Relaxed structures from a DFT study of these cases:
- an O vacancy with 2 N in place of 2 O beside it near the interface of amorphous Al2O3 on amorphous InGa3Zn2O8
- an O vacancy near the interface of amorphous Al2O3 on amorphous InGa3Zn2O8

They can include metastable forms and reference structures, such as a clean host or a free molecule. Learned potentials proposed many of the starting structures, and made any amorphous part.

A periodic cell (Al52Ga30In10N2O155Zn20), relaxed in r2SCAN:
269
Lattice="11 0 0 0 11 0 0 0 25.3497" pbc="T T T"
O 7.878 9.385 0.243
Ga 8.37 3.899 0.252
O 0.297 9.916 0.288
In 2.52 3.911 0.444
Zn 7.585 0.345 0.729
Zn 3.639 0.689 0.71
O 5.633 7.189 0.766
Ga 9.598 9.1 0.936
Ga 5.551 5.231 0.97
Ga 3.427 7.338 1.024
O 5.81 3.198 1.221
O 3.693 5.47 1.176
O 8.956 5.453 1.186
O 1.514 7.737 1.218
In 10.984 6.197 1.275
O 8.98 2.811 1.634
O 3.013 2.306 1.68
Zn 10.922 2.872 1.712
O 3.312 10.096 1.717
O 0.376 0.995 1.782
Zn 1.457 9.732 1.904
O 8.993 10.567 2.139
O 6.276 0.356 2.18
O 0.796 4.46 2.322
O 9.859 7.802 2.328
Ga 6.038 2.096 2.633
O 6.018 5.494 2.808
Zn 8.308 6.396 2.797
O 3.929 7.819 2.784
O 7.264 7.994 3.109
Ga 10.289 0.388 3.172
Zn 8.687 3.668 3.297
Ga 5.625 7.277 3.301
Ga 3.863 9.855 3.439
Ga 2.826 2.023 3.454
In 7.29 10.01 3.459
O 0.384 9.842 3.594
O 0.954 6.721 3.846
O 4.646 2.543 3.872
Zn 4.773 4.577 3.91
Ga 10.722 8.083 3.942
O 7.271 2.449 3.961
O 2.884 0.35 4.103
Ga 1.265 4.818 4.069
O 9.996 1.869 4.285
O 8.707 5.227 4.334
Zn 2.792 7.141 4.334
O 5.427 9.78 4.389
O 1.749 2.948 4.571
O 3.102 5.213 4.679
O 8.653 10.687 4.918
O 2.955 8.924 5.021
O 5.155 7.22 5.132
Zn 1.626 10.376 5.105
Ga 8.299 1.52 5.228
Ga 5.467 2.447 5.579
O 5.873 4.257 5.633
O 10.004 7.984 5.59
O 0.5 4.706 5.797
Zn 10.67 2.933 5.851
Ga 4.635 8.853 5.954
O 6.643 1.158 6.145
In 7.776 4.978 6.234
Zn 4.762 5.881 6.389
O 8.746 2.853 6.523
In 2.421 3.859 6.507
Zn 10.721 6.334 6.562
O 0.564 10.305 6.645
O 4.015 2.424 6.735
In 9.076 9.54 6.658
O 4.508 10.447 6.971
O 7.029 9.15 7.146
O 1.381 7.029 7.349
O 0.919 2.491 7.416
Ga 6.28 10.803 7.392
O 9.188 5.72 7.493
O 6.281 6.023 7.625
Zn 1.445 0.613 7.726
O 3.623 5.072 7.733
O 4.191 8.03 7.735
Ga 0.899 8.726 7.654
O 8.798 0.2 8.059
O 10.151 8.725 8.299
Ga 4.385 1.894 8.452
In 7.969 2.175 8.482
Ga 3.817 9.768 8.633
O 6.056 1.139 8.716
Zn 2.835 6.694 8.693
In 6.143 7.825 8.734
O 3.078 0.706 8.849
Ga 5.364 4.82 8.879
O 2.006 9.449 8.888
O 7.043 3.974 8.966
Ga 0.288 2.741 9.168
Zn 8.717 5.071 9.217
O 0.21 0.873 9.59
O 9.582 3.222 9.569
O 5.436 9.677 9.603
O 4.424 3.284 9.661
Ga 9.557 7.896 9.773
Ga 9.541 10.989 9.783
O 1.482 3.95 9.852
O 4.763 6.296 9.907
O 7.804 7.394 9.869
Zn 1.829 0.009 10.313
O 10.014 6.215 10.418
O 8.139 1.019 10.504
Zn 6.242 0.194 10.587
O 1.996 6.871 10.597
Ga 2.978 3.307 10.781
O 9.878 9.469 10.834
In 0.689 5.332 11.317
O 2.898 9.794 11.302
O 2.369 1.698 11.437
Zn 8.212 6.411 11.549
In 9.051 2.641 11.705
Ga 4.323 6.262 11.694
Ga 2.13 8.261 11.822
O 8.019 4.502 11.938
O 3.265 4.68 12.006
O 5.223 0.924 12.068
O 10.939 3.451 12.241
O 6.04 6.429 12.413
Zn 3.567 0.126 12.528
O 10.284 0.961 12.588
Ga 1.017 1.57 12.747
Ga 9.87 9.161 12.689
O 8.543 7.875 12.767
O 3.502 7.48 12.863
O 0.586 8.275 12.937
Al 6.833 4.952 13.147
O 7.889 1.831 13.313
Ga 6.086 1.907 13.331
O 5.617 3.684 13.387
O 0.412 5.566 13.409
O 1.871 0.055 13.512
Ga 6.893 7.902 13.741
Zn 3.705 4.012 13.768
O 6.643 9.761 13.821
O 1.725 2.797 13.964
Al 0.279 3.882 14.043
Ga 9.248 0.981 14.276
Al 0.594 7.054 14.272
O 9.678 10.08 14.265
N 7.38 5.933 14.577
Al 3.703 7.537 14.668
O 10.1 2.625 14.947
O 4.102 5.708 14.996
O 5.597 1.363 15.078
O 5.543 7.665 15.147
O 3.281 9.305 15.097
O 2.046 6.923 15.217
Al 1.916 10.491 15.156
Al 6.535 10.77 15.23
O 10.236 7.394 15.299
O 3.443 3.441 15.665
Al 5.803 5.84 15.662
Al 8.659 6.598 15.697
Al 1.846 2.657 15.847
Al 9.838 9.108 15.769
O 8.139 0.363 15.86
N 0.822 4.266 15.911
Al 2.48 5.288 15.909
O 2.203 0.969 16.079
O 8.172 8.35 16.066
O 0.537 9.767 16.087
Al 4.946 2.666 16.194
O 5.932 4.13 16.431
Al 9.996 3.661 16.474
O 5.718 9.894 16.516
O 9.037 5.175 16.715
Al 4.058 9.393 16.702
Al 6.468 8.26 16.79
O 8.261 2.848 16.995
O 6.757 6.418 17.17
O 4.235 7.751 17.231
Al 7.457 4.398 17.297
Al 8.093 1.185 17.453
O 2.691 5.407 17.65
O 2.895 10.209 17.632
O 4.433 1.891 17.662
Al 1.122 9.641 17.818
O 1.681 2.582 17.861
Al 2.764 1.012 17.977
Al 2.998 7.061 18.242
O 1.497 7.97 18.235
O 10.419 3.46 18.256
Al 1.308 4.391 18.313
O 10.327 9.133 18.319
O 6.683 0.627 18.352
O 9.518 0.822 18.466
O 6.94 8.578 18.483
O 0.182 5.734 18.602
O 1.013 0.249 18.675
Al 0.065 1.838 18.684
Al 7.347 6.865 18.908
O 7.657 4.78 19.032
Al 10.854 7.455 18.997
Al 9.557 5.07 19.068
O 9.088 6.863 19.099
Al 5.261 1.557 19.227
Al 6.497 10.091 19.407
Al 9.568 10.287 19.432
O 3.523 0.936 19.703
O 4.856 9.379 19.728
O 3.559 6.847 19.874
O 6.073 2.942 20.131
O 1.978 4.3 20.094
O 6.069 6.446 20.073
O 8.063 10.094 20.28
O 0.586 1.924 20.368
Al 6.246 4.72 20.527
Al 1.1 0.162 20.564
O 5.852 0.499 20.648
O 2.204 9.747 20.634
O 0.317 7.472 20.717
Al 5.035 7.846 20.69
Al 3.882 10.473 20.728
O 9.902 4.689 20.751
Al 3.046 5.521 20.876
O 10.527 10.4 20.871
Al 1.447 3.086 21.293
O 4.48 4.62 21.409
Al 6.676 1.859 21.494
Al 0.178 5.831 21.614
Al 1.85 8.157 21.582
O 6.39 8.536 21.683
O 3.714 8.249 21.938
Al 7.72 9.566 21.94
O 8.353 2.359 22.001
O 7.282 4.903 22.04
O 1.934 6.272 22.013
Al 8.954 4.223 22.195
O 2.812 2.467 22.282
O 1.147 0.396 22.354
O 0.57 4.032 22.452
O 4.042 10.955 22.52
Al 4.245 3.423 22.694
Al 10.737 10.193 22.665
O 9.882 6.042 22.815
O 9.21 9.064 22.77
O 7.218 0.092 22.901
O 5.737 2.492 22.864
Al 2.617 0.85 23.098
O 0.921 8.829 23.073
Al 8.538 1.359 23.485
Al 6.664 5.784 23.465
O 5.084 6.39 23.468
Al 4.309 7.92 23.53
Al 9.336 7.48 23.59
Al 5.494 10.808 23.568
O 10.046 0.499 23.917
O 9.341 3.779 23.969
Al 0.102 4.001 24.111
O 7.668 7.114 24.085
O 5.471 9.152 24.198
O 4.124 3.511 24.452
O 2.188 0.592 24.749
O 2.971 8.02 24.67
Al 5.782 2.62 24.787
O 6.709 4.583 24.837
Al 1.144 8.392 24.812
O 5.197 0.891 24.921
O 7.604 1.937 24.886
O 0.983 5.202 25.029
O 10.354 7.714 25.022
O 0.576 2.624 25.113
Al 6.67 8.202 25.11
Al 0.472 0.776 25.259

A periodic cell (Al52Ga30In10N2O155Zn20, charge +2), relaxed in r2SCAN:
269
Lattice="11 0 0 0 11 0 0 0 25.3497" pbc="T T T"
O 7.868 9.472 0.243
O 0.311 9.989 0.265
Ga 8.32 4.024 0.368
In 2.499 3.949 0.529
Zn 7.608 0.42 0.688
Zn 3.69 0.704 0.737
O 5.554 7.263 0.706
Ga 9.592 9.151 0.947
Ga 5.513 5.281 1.004
Ga 3.472 7.42 0.976
O 5.882 3.247 1.236
O 3.67 5.535 1.172
O 8.998 5.532 1.228
O 1.543 7.801 1.189
In 0.035 6.266 1.335
O 3.069 2.318 1.701
O 8.947 2.878 1.68
Zn 10.877 2.921 1.741
O 3.334 10.1 1.707
O 0.402 1.063 1.786
Zn 1.472 9.747 1.898
O 6.275 0.391 2.136
O 9.007 10.621 2.122
O 0.862 4.46 2.295
O 9.858 7.855 2.337
Ga 6.025 2.116 2.644
O 6.001 5.541 2.816
O 3.929 7.83 2.786
Zn 8.325 6.407 2.893
O 7.255 8.012 3.053
Ga 10.319 0.398 3.155
Zn 8.653 3.659 3.407
Ga 5.622 7.318 3.358
Ga 3.854 9.835 3.445
In 7.274 10.031 3.405
Ga 2.839 2.007 3.468
O 0.393 9.85 3.584
O 0.916 6.7 3.768
O 4.645 2.555 3.892
O 7.243 2.413 4.005
Zn 4.794 4.603 3.957
Ga 10.719 8.098 3.959
O 2.876 0.329 4.112
Ga 1.267 4.801 4.076
O 9.975 1.848 4.267
Zn 2.76 7.124 4.277
O 8.653 5.224 4.436
O 5.428 9.732 4.377
O 1.743 2.935 4.565
O 3.088 5.215 4.699
O 8.607 10.639 4.915
O 2.936 8.884 5.017
Zn 1.624 10.347 5.125
Ga 8.296 1.464 5.242
O 5.162 7.183 5.168
Ga 5.479 2.443 5.595
O 9.982 7.923 5.594
O 5.852 4.257 5.667
Zn 10.683 2.881 5.823
O 0.477 4.673 5.792
Ga 4.608 8.792 5.964
O 6.638 1.143 6.199
In 7.733 4.914 6.399
Zn 4.711 5.875 6.448
O 8.774 2.798 6.512
In 2.421 3.819 6.509
Zn 10.615 6.235 6.587
In 8.969 9.436 6.627
O 0.49 10.243 6.616
O 4.019 2.391 6.749
O 4.45 10.376 6.962
O 6.942 9.066 7.169
O 0.944 2.402 7.36
O 1.26 6.975 7.352
Ga 6.222 10.736 7.367
Ga 0.766 8.667 7.64
Zn 1.448 0.511 7.687
O 9.13 5.723 7.665
O 6.211 6.009 7.697
O 3.575 5.038 7.793
O 4.103 7.934 7.768
O 8.76 0.111 7.998
O 10.018 8.677 8.342
In 7.945 2.05 8.418
Ga 4.367 1.817 8.457
Ga 3.74 9.682 8.614
O 6.022 1.025 8.742
O 7.01 3.867 8.718
Zn 2.696 6.637 8.662
O 3.046 0.64 8.849
In 6.062 7.752 8.836
O 1.916 9.415 8.825
Ga 5.338 4.75 8.91
Ga 0.297 2.658 9.081
Zn 8.628 4.926 9.377
O 9.583 3.104 9.473
O 0.156 0.796 9.57
O 5.32 9.569 9.618
O 4.428 3.207 9.673
Ga 9.528 10.802 9.683
O 1.437 3.885 9.826
Ga 9.418 7.724 9.773
O 4.895 6.141 10.113
O 7.664 7.348 10.078
Zn 1.742 10.919 10.275
Zn 6.249 0.041 10.527
O 8.156 0.838 10.489
O 1.873 6.772 10.545
O 9.844 6.118 10.593
Ga 2.945 3.274 10.735
O 9.855 9.323 10.811
In 0.606 5.285 11.329
O 2.726 9.684 11.287
O 2.426 1.634 11.421
In 9.193 2.472 11.523
O 7.961 4.158 11.613
Zn 7.926 6.291 11.805
Ga 2.105 8.097 11.795
Ga 4.408 5.995 11.868
O 3.205 4.556 12.07
O 5.326 0.271 12.186
O 0.056 3.403 12.232
Zn 3.507 10.978 12.446
O 10.311 0.984 12.542
O 6.146 5.869 12.638
Ga 9.912 9.025 12.62
Ga 1.062 1.589 12.697
O 3.575 7.406 12.786
O 8.389 7.931 12.927
Al 6.972 3.731 13.012
O 0.573 8.167 12.969
O 5.429 2.88 13.133
O 7.86 2.045 13.404
O 1.853 0.077 13.507
O 0.225 5.569 13.487
Ga 6.158 1.131 13.559
Zn 3.704 3.481 13.644
N 6.877 5.314 13.914
O 1.812 2.764 13.985
Al 0.356 3.881 14.022
Ga 7.221 8.626 14.142
O 9.713 10.087 14.074
Ga 9.338 1.036 14.203
O 6.914 10.433 14.268
Al 0.495 7.043 14.395
Al 3.694 7.517 14.573
O 10.219 2.643 14.87
O 5.741 7.698 14.921
O 4.146 5.777 14.986
O 3.23 9.272 15.072
Al 1.935 10.557 15.14
O 2.051 6.883 15.16
Al 5.864 5.754 15.36
O 5.849 1.414 15.456
O 10.301 7.647 15.571
O 3.543 3.454 15.689
Al 9.82 9.493 15.735
Al 2.602 5.271 15.837
Al 1.953 2.658 15.877
N 0.935 4.257 15.922
O 8.805 0.279 15.981
O 8.085 8.558 15.959
Al 6.775 10.969 16.003
O 2.395 0.982 16.105
O 0.545 10 16.125
Al 5.018 2.709 16.335
O 9.063 5.145 16.267
Al 10.119 3.696 16.352
O 6.022 4.16 16.373
Al 8.912 6.923 16.455
O 5.605 9.799 16.524
Al 3.968 9.388 16.668
O 6.957 6.426 16.84
Al 6.234 8.148 16.764
O 8.425 2.834 16.889
Al 7.601 4.377 17.084
O 4.322 7.723 17.131
Al 8.489 1.228 17.476
O 2.779 5.429 17.601
O 2.935 10.208 17.717
O 7.09 0.256 17.816
O 4.491 1.944 17.839
Al 1.145 9.733 17.846
O 1.771 2.62 17.886
Al 2.807 1.012 18.038
O 1.56 8.009 18.127
O 10.493 3.525 18.189
Al 1.399 4.441 18.238
Al 3.06 7.069 18.181
O 9.148 6.942 18.325
O 6.829 8.41 18.43
O 10.416 9.252 18.395
O 0.26 5.779 18.583
O 1.084 0.351 18.695
O 9.642 0.968 18.715
Al 0.18 1.942 18.737
O 7.864 4.872 18.762
Al 7.345 6.718 18.763
Al 10.941 7.524 18.863
Al 9.668 5.032 18.959
Al 6.553 10.127 19.203
Al 5 1.81 19.521
Al 9.598 10.346 19.518
O 3.623 6.901 19.827
O 4.936 9.468 19.752
O 3.446 0.921 19.872
O 6.099 6.362 19.982
O 2.013 4.371 20.073
O 6.165 0.708 20.224
O 8.056 9.954 20.18
O 5.974 3.123 20.252
O 0.628 2.029 20.423
O 2.055 9.722 20.54
Al 1.102 0.258 20.6
O 0.153 7.543 20.634
Al 5.133 7.873 20.621
O 9.81 4.909 20.691
Al 6.029 4.797 20.797
Al 3.747 10.271 20.796
Al 2.995 5.641 20.861
O 10.498 10.555 20.955
Al 1.473 3.208 21.322
O 4.358 4.742 21.535
Al 6.778 1.797 21.566
Al 0.088 5.953 21.59
Al 1.706 8.248 21.562
O 6.45 8.404 21.688
O 3.709 8.447 21.839
O 1.851 6.428 21.932
Al 7.664 9.601 21.891
O 8.403 2.532 21.997
O 7.23 5.032 22.122
Al 8.918 4.41 22.181
O 4.07 0.052 22.445
O 1.217 0.413 22.37
O 2.789 2.58 22.35
O 0.506 4.17 22.41
O 7.028 0.169 22.627
Al 10.694 10.317 22.725
Al 4.23 3.498 22.794
O 9.795 6.106 22.831
O 9.155 9.182 22.802
O 5.735 2.57 22.852
Al 2.659 0.933 23.11
O 0.841 8.881 23.053
O 5.032 6.493 23.387
Al 6.621 5.928 23.54
Al 4.292 8.042 23.46
Al 5.491 10.896 23.531
Al 8.875 1.931 23.62
Al 9.293 7.59 23.623
O 10.119 0.694 23.938
O 9.365 3.747 23.986
Al 0.145 4.102 24.118
O 7.645 7.218 24.149
O 5.466 9.241 24.151
O 4.15 3.572 24.531
O 2.954 8.107 24.603
O 2.243 0.667 24.759
Al 5.803 2.665 24.803
Al 1.133 8.452 24.802
O 5.211 0.949 24.901
O 7.619 2.018 24.863
O 6.713 4.701 24.875
O 0.995 5.306 25.028
O 10.345 7.784 25.029
O 0.621 2.717 25.115
Al 6.631 8.318 25.138
Al 0.541 0.852 25.291

A periodic cell (Al52Ga30In10N2O155Zn20, charge +4, net moment 2 μB), relaxed in r2SCAN:
269
Lattice="11 0 0 0 11 0 0 0 25.3497" pbc="T T T"
Ga 8.329 3.997 0.341
O 7.885 9.483 0.252
O 0.329 10 0.275
In 2.525 3.969 0.517
Zn 7.616 0.431 0.667
Zn 3.71 0.713 0.73
O 5.578 7.271 0.714
Ga 9.618 9.172 0.934
Ga 5.538 5.288 0.994
Ga 3.494 7.428 0.987
O 5.914 3.259 1.233
O 3.695 5.543 1.197
O 9.018 5.515 1.183
O 1.563 7.808 1.199
In 0.043 6.275 1.282
O 3.088 2.333 1.686
O 8.98 2.859 1.656
Zn 10.91 2.947 1.713
O 3.363 10.114 1.716
O 0.44 1.088 1.795
Zn 1.504 9.758 1.892
O 6.294 0.404 2.125
O 9.037 10.635 2.122
O 0.87 4.5 2.28
O 9.879 7.857 2.316
Ga 6.038 2.123 2.634
O 6.033 5.54 2.813
Zn 8.343 6.423 2.8
O 3.965 7.848 2.801
Ga 10.343 0.428 3.142
O 7.286 8.017 3.065
Ga 2.837 2.01 3.442
Zn 8.673 3.648 3.357
Ga 5.655 7.312 3.352
Ga 3.9 9.857 3.445
In 7.306 10.041 3.366
O 0.413 9.872 3.578
O 0.952 6.738 3.821
O 4.649 2.567 3.872
Zn 4.784 4.602 3.905
Ga 10.741 8.122 3.924
O 7.244 2.434 4.011
Ga 1.289 4.836 4.048
O 2.918 0.347 4.122
O 9.966 1.858 4.28
O 8.719 5.242 4.35
Zn 2.797 7.156 4.286
O 5.476 9.775 4.378
O 1.749 2.957 4.537
O 3.112 5.234 4.702
O 8.585 10.665 4.921
O 3.006 8.9 5.052
Zn 1.662 10.329 5.09
O 5.245 7.194 5.182
Ga 8.292 1.492 5.254
Ga 5.481 2.442 5.564
O 5.863 4.261 5.646
O 10.016 7.978 5.578
Zn 10.691 2.915 5.773
O 0.494 4.697 5.769
Ga 4.72 8.832 5.945
O 6.651 1.197 6.248
In 7.759 4.972 6.223
Zn 4.771 5.853 6.425
O 8.758 2.868 6.525
In 2.438 3.841 6.465
Zn 10.615 6.263 6.47
In 8.914 9.423 6.575
O 0.534 10.312 6.601
O 4.012 2.398 6.721
O 4.523 10.393 6.991
O 6.912 9.025 7.147
O 0.934 2.441 7.324
O 1.147 7.022 7.403
Ga 6.308 10.756 7.416
O 9.088 5.83 7.539
Zn 1.54 0.601 7.554
Ga 0.749 8.752 7.613
O 6.241 5.923 7.731
O 3.583 5.052 7.773
O 4.158 7.933 7.758
O 8.579 0.111 7.973
Ga 4.354 1.805 8.417
In 7.896 2.122 8.414
Zn 2.718 6.703 8.425
O 9.999 8.838 8.356
Ga 3.777 9.678 8.599
O 3.021 0.632 8.813
O 6.003 1.055 8.775
In 6.081 7.721 8.821
O 1.963 9.326 8.834
Ga 0.246 2.649 9.027
Ga 5.343 4.724 8.957
O 7.01 3.865 9.092
Zn 8.627 5.003 9.192
O 0.081 0.796 9.522
O 9.563 3.167 9.478
O 4.361 3.19 9.647
O 5.351 9.549 9.634
Ga 9.471 10.786 9.611
Ga 9.436 7.765 9.719
O 1.396 3.861 9.797
O 7.709 7.265 10.041
O 4.962 6.124 10.162
Zn 1.674 10.891 10.172
Zn 6.238 0.061 10.529
O 8.155 0.864 10.487
O 9.926 6.146 10.505
Ga 2.874 3.177 10.691
O 2.049 6.715 10.689
O 9.782 9.328 10.819
In 0.595 5.214 11.312
O 2.665 9.713 11.262
O 2.366 1.563 11.399
In 9.216 2.455 11.497
Ga 3.74 6.125 11.47
Zn 8.162 6.244 11.711
Ga 2.001 8.206 11.878
O 8.099 4.247 11.97
O 3.078 4.482 12.033
O 5.282 0.315 12.174
O 0.048 3.349 12.215
Zn 3.465 10.994 12.413
O 10.281 0.942 12.571
Ga 9.835 9.03 12.62
Ga 1.038 1.522 12.716
O 3.506 7.434 12.788
O 6.217 5.964 12.866
O 8.372 7.839 12.96
O 0.482 8.152 12.967
Al 7.024 3.536 13.12
O 5.423 2.904 13.24
O 7.819 1.942 13.428
O 0.156 5.54 13.443
O 1.839 0.018 13.525
Ga 6.095 1.046 13.609
Zn 3.658 3.512 13.642
N 6.603 5.34 13.871
O 1.788 2.721 13.975
Al 0.327 3.845 14.005
O 9.633 10.036 14.103
Ga 9.331 0.995 14.233
Ga 7.24 8.602 14.194
O 6.864 10.387 14.299
Al 0.424 7 14.38
Al 3.614 7.497 14.565
O 10.162 2.637 14.853
O 4.088 5.781 15.015
O 5.783 7.635 14.973
O 1.985 6.861 15.127
O 3.232 9.232 15.094
Al 1.949 10.54 15.173
O 5.822 1.387 15.477
Al 5.728 5.811 15.595
O 10.287 7.626 15.586
O 3.519 3.453 15.678
Al 2.518 5.267 15.846
Al 9.823 9.473 15.778
Al 1.931 2.651 15.88
N 0.892 4.244 15.862
O 8.779 0.261 16
O 8.08 8.524 16.005
Al 6.763 10.955 16.045
O 2.398 0.982 16.108
O 0.542 9.988 16.128
O 9.006 5.137 16.219
Al 4.979 2.692 16.335
Al 10.096 3.694 16.345
O 6.011 4.153 16.338
Al 8.935 6.906 16.506
O 5.604 9.771 16.549
Al 3.973 9.338 16.694
Al 6.274 8.159 16.828
O 8.39 2.823 16.883
O 6.919 6.401 16.911
Al 7.585 4.364 17.113
O 4.341 7.673 17.155
Al 8.471 1.225 17.5
O 2.758 5.415 17.599
O 2.928 10.194 17.7
O 7.072 0.253 17.839
O 4.48 1.952 17.85
O 1.76 2.63 17.875
Al 1.145 9.719 17.858
Al 2.803 1.002 18.044
O 1.565 7.99 18.126
O 10.469 3.511 18.174
Al 3.06 7.046 18.212
Al 1.433 4.426 18.329
O 9.159 6.915 18.342
O 10.411 9.233 18.386
O 6.865 8.405 18.479
O 0.269 5.752 18.602
O 1.085 0.348 18.68
O 9.642 0.955 18.713
Al 0.17 1.933 18.732
O 7.876 4.856 18.78
Al 7.363 6.708 18.827
Al 10.954 7.505 18.883
Al 9.68 4.998 18.991
Al 6.553 10.129 19.249
Al 4.988 1.807 19.538
Al 9.609 10.336 19.525
O 4.929 9.453 19.741
O 3.627 6.882 19.847
O 3.433 0.91 19.87
O 6.099 6.349 20.007
O 2.046 4.36 20.099
O 6.147 0.7 20.246
O 5.974 3.119 20.247
O 8.069 9.976 20.198
O 0.641 2.033 20.408
O 2.06 9.71 20.526
Al 1.124 0.258 20.594
O 0.161 7.532 20.645
Al 5.138 7.869 20.639
O 9.824 4.897 20.712
Al 6.029 4.783 20.823
Al 3.753 10.255 20.806
Al 3.009 5.641 20.907
O 10.523 10.549 20.949
Al 1.488 3.187 21.339
Al 6.788 1.793 21.572
O 4.368 4.735 21.56
Al 0.102 5.946 21.615
Al 1.714 8.249 21.571
O 6.464 8.423 21.677
O 3.718 8.454 21.843
Al 7.685 9.608 21.909
O 8.412 2.528 21.987
O 1.859 6.435 21.954
O 7.242 5.03 22.128
Al 8.922 4.401 22.193
O 4.087 0.048 22.444
O 1.234 0.422 22.36
O 2.808 2.569 22.359
O 0.534 4.171 22.41
O 7.052 0.178 22.64
Al 10.714 10.322 22.723
Al 4.241 3.487 22.806
O 9.807 6.099 22.847
O 9.177 9.184 22.806
O 5.748 2.569 22.853
Al 2.676 0.921 23.113
O 0.864 8.896 23.057
O 5.05 6.511 23.377
Al 6.636 5.939 23.539
Al 4.307 8.056 23.467
Al 5.508 10.904 23.534
Al 8.889 1.919 23.606
Al 9.31 7.591 23.624
O 10.139 0.693 23.937
O 9.387 3.734 23.973
Al 0.164 4.1 24.112
O 7.66 7.23 24.149
O 5.485 9.25 24.153
O 4.172 3.582 24.538
O 2.975 8.118 24.616
O 2.259 0.655 24.759
Al 5.821 2.674 24.8
Al 1.16 8.467 24.804
O 5.234 0.957 24.904
O 7.638 2.035 24.856
O 6.725 4.706 24.865
O 1.024 5.308 25.006
O 10.37 7.794 25.023
O 0.646 2.721 25.111
Al 6.649 8.328 25.138
Al 0.561 0.859 25.291
